Relaxed surfaces of KRh2O4 (Pmmn)

Miller indices refer to the conventional cell with roughly a = 6.2 Å, b = 12.5 Å, c = 5.3 Å. A slab's termination, or an adsorbate's site, needn't be the most stable one. Unless it was free, the lattice is the bulk crystal's, which may come from another functional.

A (010) slab with O added as an adsorbate (8 K, 33 O and 16 Rh atoms), relaxed in RPBE with the first 38 atoms held:
57
Lattice="6.259 0 0 0 10.8389 0 0 0 28.3442" pbc="T T F"
K 1.565 1.762 6.922
K 4.694 7.151 6.914
O 0.003 0.836 8.748
O 3.127 0.836 8.748
O 0.011 6.256 8.746
O 3.119 6.256 8.746
O 4.694 8.969 8.732
O 4.694 3.54 8.769
O 1.565 3.56 8.765
O 1.565 8.972 8.81
Rh 3.137 2.649 9.741
Rh 6.251 2.649 9.741
Rh 4.694 5.342 9.715
Rh 1.565 5.359 9.732
Rh 3.131 8.068 9.741
Rh 6.258 8.068 9.741
Rh 4.694 10.77 9.701
Rh 1.565 10.772 9.751
O 1.565 1.744 10.697
O 4.694 1.726 10.688
O 0.003 4.461 10.731
O 3.127 4.461 10.731
O 1.565 7.154 10.702
O 4.694 7.152 10.684
O 3.144 9.879 10.732
O 6.244 9.879 10.732
K 4.694 0.182 12.921
K 1.565 3.367 12.922
K 4.694 5.601 12.923
K 1.565 8.786 12.923
O 1.565 1.735 15.142
O 3.144 4.46 15.112
O 6.244 4.46 15.112
O 1.565 7.164 15.147
O 0.003 9.88 15.114
O 3.127 9.88 15.114
O 4.694 1.732 15.16
O 4.694 7.145 15.156
Rh 3.135 2.653 16.116
Rh 6.253 2.653 16.116
Rh 1.565 5.352 16.102
Rh 3.13 8.056 16.122
Rh 6.258 8.056 16.122
Rh 1.565 10.783 16.108
Rh 4.694 10.783 16.122
Rh 4.694 5.342 16.159
O 1.565 3.557 17.019
O 1.565 8.97 17.046
O 0.011 0.849 17.083
O 3.119 0.849 17.083
O 4.694 3.535 17.111
O 0.017 6.249 17.094
O 3.113 6.249 17.094
O 4.694 8.982 17.203
O 4.694 9.003 18.64
K 1.565 7.322 19.029
K 4.694 0.911 19.136

A (010) slab with O added as an adsorbate (8 K, 33 O and 16 Rh atoms), relaxed in RPBE with the first 38 atoms held:
57
Lattice="6.259 0 0 0 10.8389 0 0 0 28.3442" pbc="T T F"
K 1.565 1.762 6.922
K 4.694 7.151 6.914
O 0.003 0.836 8.748
O 3.127 0.836 8.748
O 0.011 6.256 8.746
O 3.119 6.256 8.746
O 4.694 8.969 8.732
O 4.694 3.54 8.769
O 1.565 3.56 8.765
O 1.565 8.972 8.81
Rh 3.137 2.649 9.741
Rh 6.251 2.649 9.741
Rh 4.694 5.342 9.715
Rh 1.565 5.359 9.732
Rh 3.131 8.068 9.741
Rh 6.258 8.068 9.741
Rh 4.694 10.77 9.701
Rh 1.565 10.772 9.751
O 1.565 1.744 10.697
O 4.694 1.726 10.688
O 0.003 4.461 10.731
O 3.127 4.461 10.731
O 1.565 7.154 10.702
O 4.694 7.152 10.684
O 3.144 9.879 10.732
O 6.244 9.879 10.732
K 4.694 0.182 12.921
K 1.565 3.367 12.922
K 4.694 5.601 12.923
K 1.565 8.786 12.923
O 1.565 1.735 15.142
O 3.144 4.46 15.112
O 6.244 4.46 15.112
O 1.565 7.164 15.147
O 0.003 9.88 15.114
O 3.127 9.88 15.114
O 4.694 1.732 15.16
O 4.694 7.145 15.156
Rh 3.13 2.631 16.094
Rh 6.258 2.634 16.095
Rh 1.562 5.313 16.119
Rh 3.138 8.064 16.093
Rh 1.569 10.788 16.101
Rh 4.688 10.775 16.122
Rh 4.696 5.302 16.154
Rh 6.246 8.141 16.2
O 1.586 3.508 17.021
O 0.009 0.837 17.094
O 3.12 0.835 17.107
O 4.668 3.504 17.099
O 3.127 6.218 17.091
O 1.587 9.037 17.078
O 4.66 9.027 17.107
O 0.005 5.687 17.432
O 6.253 7.031 17.9
K 4.723 1.756 18.949
K 2.404 7.589 19.086

A (010) slab (8 K, 32 O and 16 Rh atoms), relaxed in RPBE with the first 38 atoms held:
56
Lattice="6.259 0 0 0 10.8389 0 0 0 28.3442" pbc="T T F"
K 1.565 1.762 6.922
K 4.694 7.151 6.914
O 0.003 0.836 8.748
O 3.127 0.836 8.748
O 0.011 6.256 8.746
O 3.119 6.256 8.746
O 4.694 8.969 8.732
O 4.694 3.54 8.769
O 1.565 3.56 8.765
O 1.565 8.972 8.81
Rh 3.137 2.649 9.741
Rh 6.251 2.649 9.741
Rh 4.694 5.342 9.715
Rh 1.565 5.359 9.732
Rh 3.131 8.068 9.741
Rh 6.258 8.068 9.741
Rh 4.694 10.77 9.701
Rh 1.565 10.772 9.751
O 1.565 1.744 10.697
O 4.694 1.726 10.688
O 0.003 4.461 10.731
O 3.127 4.461 10.731
O 1.565 7.154 10.702
O 4.694 7.152 10.684
O 3.144 9.879 10.732
O 6.244 9.879 10.732
K 4.694 0.182 12.921
K 1.565 3.367 12.922
K 4.694 5.601 12.923
K 1.565 8.786 12.923
O 1.565 1.735 15.142
O 3.144 4.46 15.112
O 6.244 4.46 15.112
O 1.565 7.164 15.147
O 0.003 9.88 15.114
O 3.127 9.88 15.114
O 4.694 1.732 15.16
O 4.694 7.145 15.156
Rh 3.131 2.648 16.104
Rh 6.257 2.648 16.104
Rh 4.694 5.35 16.144
Rh 1.565 5.354 16.093
Rh 3.138 8.069 16.104
Rh 6.25 8.069 16.104
Rh 1.565 10.779 16.112
Rh 4.694 10.763 16.13
O 1.565 3.553 17.032
O 0.011 0.837 17.1
O 3.119 0.837 17.1
O 4.694 3.548 17.116
O 0.003 6.257 17.097
O 3.127 6.257 17.097
O 1.565 8.979 17.08
O 4.694 8.963 17.077
K 4.694 1.729 18.929
K 1.565 7.177 18.922

A (010) slab with Cl added as an adsorbate (1 Cl, 8 K, 32 O and 16 Rh atoms), relaxed in RPBE with the first 38 atoms held:
57
Lattice="6.259 0 0 0 10.8389 0 0 0 28.3442" pbc="T T F"
K 1.565 1.762 6.922
K 4.694 7.151 6.914
O 0.003 0.836 8.748
O 3.127 0.836 8.748
O 0.011 6.256 8.746
O 3.119 6.256 8.746
O 4.694 8.969 8.732
O 4.694 3.54 8.769
O 1.565 3.56 8.765
O 1.565 8.972 8.81
Rh 3.137 2.649 9.741
Rh 6.251 2.649 9.741
Rh 4.694 5.342 9.715
Rh 1.565 5.359 9.732
Rh 3.131 8.068 9.741
Rh 6.258 8.068 9.741
Rh 4.694 10.77 9.701
Rh 1.565 10.772 9.751
O 1.565 1.744 10.697
O 4.694 1.726 10.688
O 0.003 4.461 10.731
O 3.127 4.461 10.731
O 1.565 7.154 10.702
O 4.694 7.152 10.684
O 3.144 9.879 10.732
O 6.244 9.879 10.732
K 4.694 0.182 12.921
K 1.565 3.367 12.922
K 4.694 5.601 12.923
K 1.565 8.786 12.923
O 1.565 1.735 15.142
O 3.144 4.46 15.112
O 6.244 4.46 15.112
O 1.565 7.164 15.147
O 0.003 9.88 15.114
O 3.127 9.88 15.114
O 4.694 1.732 15.16
O 4.694 7.145 15.156
Rh 0.005 2.645 16.109
Rh 3.125 2.645 16.109
Rh 1.565 5.357 16.093
Rh 3.133 8.064 16.13
Rh 6.255 8.064 16.13
Rh 1.565 10.78 16.122
Rh 4.694 10.766 16.138
Rh 4.694 5.356 16.154
O 4.694 3.532 17.038
O 1.565 8.977 17.017
O 3.131 0.842 17.088
O 6.257 0.842 17.088
O 1.565 3.563 17.069
O 0.02 6.252 17.072
O 3.11 6.252 17.072
O 4.694 8.966 17.054
K 4.694 1.788 19.281
K 1.565 5.283 19.612
Cl 4.694 4.424 20.663
